Relaxed structures: P4/mmm K2PdCl4(100) on Fm-3m SrF2(111)

2 cells of K2PdCl4(100) on 4 of SrF2(111), with [010] along [1-21]; the film is strained by +1.8% and +1.0% in the plane and −0.5% along its normal. The learned potential PET-MAD placed the film on the substrate, for up to three pairs of terminations. DFT then relaxed up to 6 Å on each side of the interface, with the rest of the substrate held and the rest of the film rigid, and the same atoms of each slab alone.

The interface (24 Cl, 48 F, 12 K, 6 Pd and 24 Sr atoms), relaxed in r2SCAN+rVV10:
114
Lattice="0 7.0715 0 -8.1655 0 0 0 0 53.76" pbc="T T F"
F -8.161 0.002 7.019
F -4.078 0.002 7.019
F -6.12 3.538 7.019
F -2.037 3.538 7.019
Sr -6.122 1.178 7.835
Sr -2.039 1.178 7.835
Sr -8.164 4.714 7.835
Sr -4.081 4.714 7.835
F -8.162 2.357 8.674
F -4.079 2.357 8.674
F -6.12 5.893 8.674
F -2.038 5.893 8.674
F -6.123 1.18 10.312
F -2.04 1.18 10.312
F -8.164 4.716 10.312
F -4.081 4.716 10.312
Sr -4.085 2.357 11.151
Sr -0.002 2.357 11.151
Sr -6.126 5.893 11.151
Sr -2.043 5.893 11.151
F -4.083 0 11.988
F 0 0 11.988
F -6.124 3.536 11.988
F -2.041 3.536 11.988
F -4.083 2.357 13.655
F 0 2.357 13.655
F -6.124 5.893 13.655
F -2.041 5.893 13.655
Sr -4.083 0 14.488
Sr 0 0 14.488
Sr -6.124 3.536 14.488
Sr -2.041 3.536 14.488
F -6.124 1.179 15.321
F -2.041 1.179 15.321
F -4.083 4.714 15.321
F 0 4.714 15.321
F -4.083 0 16.988
F 0 0 16.988
F -6.124 3.536 16.988
F -2.041 3.536 16.988
Sr -6.124 1.179 17.821
Sr -2.041 1.179 17.821
Sr -4.083 4.714 17.821
Sr 0 4.714 17.821
F -4.083 2.357 18.655
F 0 2.357 18.655
F -6.124 5.893 18.655
F -2.041 5.893 18.655
F -6.124 1.179 20.322
F -2.041 1.179 20.322
F -4.083 4.714 20.322
F 0 4.714 20.322
Sr -6.106 5.892 21.141
Sr -2.06 5.891 21.141
Sr -4.082 2.347 21.164
Sr 0 2.37 21.159
F 0 7.058 21.942
F -4.083 0.005 22.031
F -6.112 3.54 21.997
F -2.053 3.54 21.999
F 0.001 2.365 23.631
F -6.111 5.893 23.617
F -2.054 5.892 23.618
F -4.082 2.348 23.66
Sr 0 6.984 24.343
Sr -6.083 3.562 24.478
Sr -2.08 3.561 24.482
Sr -4.082 0.028 24.562
F -6.236 1.198 25.203
F -1.928 1.198 25.204
F -4.083 4.758 25.227
F -8.164 4.65 25.303
K -8.152 1.936 26.97
Cl -5.939 3.511 28.108
Cl -2.202 3.507 28.105
Cl -6.02 0.143 28.181
Cl -2.111 0.138 28.181
Pd -2.116 1.848 29.746
Pd -6.016 1.852 29.748
K -8.149 5.38 29.728
K -4.066 5.405 29.818
Cl -6.112 0.241 31.407
Cl -2.014 0.239 31.406
Cl -6.097 3.517 31.362
Cl -2.033 3.514 31.358
K -8.146 1.898 33.228
K -4.064 1.898 33.228
Cl -6.105 0.254 35.078
Cl -2.022 0.254 35.078
Cl -6.105 3.542 35.079
Cl -2.022 3.542 35.079
Pd -6.105 1.898 36.711
Pd -2.022 1.898 36.711
K -8.146 5.434 36.711
K -4.064 5.434 36.711
Cl -6.105 0.254 38.343
Cl -2.022 0.254 38.343
Cl -6.105 3.541 38.343
Cl -2.022 3.541 38.343
K -8.146 1.898 40.194
K -4.064 1.898 40.194
Cl -6.123 0.255 42.033
Cl -2.005 0.254 42.032
Cl -6.122 3.543 42.031
Cl -2.003 3.542 42.033
K -4.067 5.438 43.588
Pd -6.113 1.901 43.67
Pd -2.012 1.899 43.671
K -8.146 5.437 43.692
Cl -6.098 0.238 45.292
Cl -2.046 0.232 45.291
Cl -6.089 3.568 45.287
Cl -2.036 3.565 45.289
K -4.066 1.901 46.746

The strained slab of P4/mmm K2PdCl4(100) alone (24 Cl, 12 K and 6 Pd atoms), relaxed in r2SCAN+rVV10:
42
Lattice="0 7.0715 0 -8.1655 0 0 0 0 33.6" pbc="T T F"
K -8.155 1.905 6.768
Cl -6.131 0.235 8.217
Cl -2.023 0.244 8.214
Cl -6.115 3.565 8.221
Cl -2.013 3.576 8.224
Pd -6.093 1.901 9.84
Pd -2.033 1.906 9.838
K -4.066 5.442 9.82
K -8.148 5.439 9.92
Cl -6.088 0.256 11.478
Cl -2.036 0.259 11.475
Cl -6.084 3.546 11.476
Cl -2.037 3.545 11.482
K -8.144 1.899 13.314
K -4.061 1.899 13.314
Cl -6.102 0.255 15.165
Cl -2.02 0.255 15.165
Cl -6.102 3.543 15.165
Cl -2.02 3.543 15.165
Pd -6.102 1.899 16.797
Pd -2.02 1.899 16.797
K -8.144 5.435 16.797
K -4.061 5.435 16.797
Cl -6.103 0.255 18.43
Cl -2.02 0.255 18.43
Cl -6.102 3.542 18.43
Cl -2.02 3.542 18.43
K -8.144 1.899 20.28
K -4.061 1.899 20.28
Cl -6.12 0.256 22.12
Cl -2.002 0.255 22.118
Cl -6.119 3.544 22.117
Cl -2.001 3.542 22.12
K -4.064 5.439 23.675
Pd -6.111 1.902 23.757
Pd -2.01 1.9 23.758
K -8.144 5.438 23.778
Cl -6.096 0.239 25.379
Cl -2.043 0.233 25.378
Cl -6.086 3.569 25.374
Cl -2.033 3.566 25.375
K -4.064 1.902 26.832
